Relaxed structures from a DFT study of a free-standing (101) film of 5 cation layers cut from tetragonal (P42/nmc) Hf0.5Zr0.5O2; indexed on a 3.6 × 3.6 × 5.2 Å cell, Hf and Zr in alternate planes, with 1 H2O taken up on each face per 45 Å² cell

They can include metastable forms, forms that only their symmetry keeps from distorting, and reference structures, such as a clean host or a free molecule. Many lattices were held, and may come from another functional. Learned potentials proposed many of the starting structures, and made any amorphous part.

A film (4 H, 10 Hf, 42 O and 10 Zr atoms), relaxed in r2SCAN+rVV10:
66
Lattice="7.1594 0 0 3.5797 6.2971 0 0 0 31.1" pbc="T T F"
H 2.231 0.962 7.003
O 1.547 1.273 7.599
H 7.287 0.315 7.883
O 10.247 6.264 8.559
O 3.688 0.192 9.002
O 5.405 3.704 9.041
O 8.921 3.715 9.133
Zr 1.911 1.51 9.561
Hf 7.151 4.577 9.669
Zr 5.359 1.353 9.811
Hf 3.588 4.547 9.793
O 7.206 2.133 10.306
O 3.604 2.399 10.299
O 5.156 5.906 10.489
O 9.12 5.806 10.681
O 7.095 4.416 11.676
O 3.642 4.384 11.85
O 5.352 1.691 12.003
O 1.842 1.653 12.109
Hf 7.185 2.522 12.604
Zr 5.36 5.702 12.585
Hf 3.589 2.514 12.68
Zr 8.974 5.669 12.697
O 3.607 0.214 13.247
O 7.155 0.286 13.234
O 5.441 3.794 13.517
O 8.898 3.785 13.503
O 3.582 2.357 14.712
O 7.179 2.352 14.696
O 8.976 5.924 15.015
O 5.371 5.955 14.986
Hf 3.592 0.468 15.596
Hf 7.174 0.507 15.588
Zr 5.405 3.627 15.562
Zr 8.948 3.645 15.597
O 3.609 4.495 16.172
O 7.165 4.513 16.167
O 1.783 1.752 16.465
O 5.389 1.76 16.466
O 3.615 0.315 17.636
O 7.117 0.322 17.675
O 5.392 3.861 17.946
O 8.969 3.943 17.923
Hf 3.625 4.734 18.449
Zr 1.812 1.588 18.511
Zr 5.402 1.609 18.562
Hf 7.162 4.736 18.61
O 7.219 2.488 19.079
O 3.573 2.471 19.153
O 5.436 6.004 19.34
O 8.811 6.02 19.503
O 3.671 4.636 20.469
O 6.957 4.497 20.695
O 1.837 1.739 20.846
O 5.411 2.034 20.888
Hf 3.57 2.808 21.341
Zr 5.382 5.877 21.409
Zr 8.937 5.821 21.522
Hf 7.294 2.603 21.569
O 7.139 0.444 22.029
O 3.607 0.428 22.151
O 9.045 3.894 22.193
O 4.775 4.141 22.618
H 5.443 3.747 23.23
O 6.842 2.878 23.502
H 7.507 3.232 24.097

A film (4 H, 10 Hf, 42 O and 10 Zr atoms), relaxed in r2SCAN+rVV10:
66
Lattice="7.1594 0 0 3.5797 6.2971 0 0 0 31.1" pbc="T T F"
H 2.208 0.921 7
O 1.521 1.234 7.594
H 7.261 0.275 7.881
O 10.224 6.227 8.561
O 3.663 0.154 8.999
O 5.379 3.664 9.044
O 8.894 3.677 9.131
Zr 1.883 1.47 9.556
Hf 7.125 4.54 9.67
Zr 5.332 1.317 9.811
Hf 3.561 4.508 9.793
O 7.181 2.094 10.307
O 3.575 2.359 10.299
O 5.132 5.867 10.489
O 9.093 5.768 10.681
O 7.07 4.377 11.677
O 3.616 4.345 11.85
O 5.326 1.653 12.003
O 1.815 1.615 12.111
Hf 7.16 2.483 12.604
Zr 5.335 5.665 12.585
Hf 3.563 2.475 12.683
Zr 8.949 5.63 12.698
O 3.582 0.176 13.248
O 7.13 0.247 13.235
O 8.874 3.748 13.506
O 5.415 3.756 13.518
O 3.558 2.318 14.714
O 7.153 2.313 14.697
O 5.346 5.917 14.989
O 8.951 5.887 15.018
Hf 3.567 0.429 15.601
Hf 7.148 0.47 15.591
Zr 5.379 3.589 15.562
Zr 8.922 3.607 15.601
O 3.584 4.457 16.175
O 7.14 4.475 16.171
O 1.759 1.715 16.469
O 5.365 1.723 16.469
O 3.592 0.277 17.64
O 7.093 0.285 17.679
O 8.945 3.906 17.926
O 5.367 3.824 17.951
Zr 1.788 1.552 18.516
Hf 3.601 4.698 18.453
Zr 5.379 1.573 18.565
Hf 7.137 4.699 18.615
O 7.195 2.452 19.083
O 3.55 2.434 19.159
O 5.412 5.968 19.345
O 8.789 5.984 19.506
O 3.647 4.599 20.474
O 6.935 4.461 20.699
O 1.812 1.703 20.851
O 5.388 1.998 20.892
Hf 3.546 2.77 21.346
Zr 5.358 5.841 21.414
Zr 8.914 5.784 21.525
Hf 7.27 2.567 21.575
O 7.115 0.408 22.034
O 3.583 0.393 22.153
O 9.022 3.858 22.198
O 4.752 4.104 22.622
H 5.42 3.712 23.236
O 6.821 2.842 23.509
H 7.488 3.2 24.1
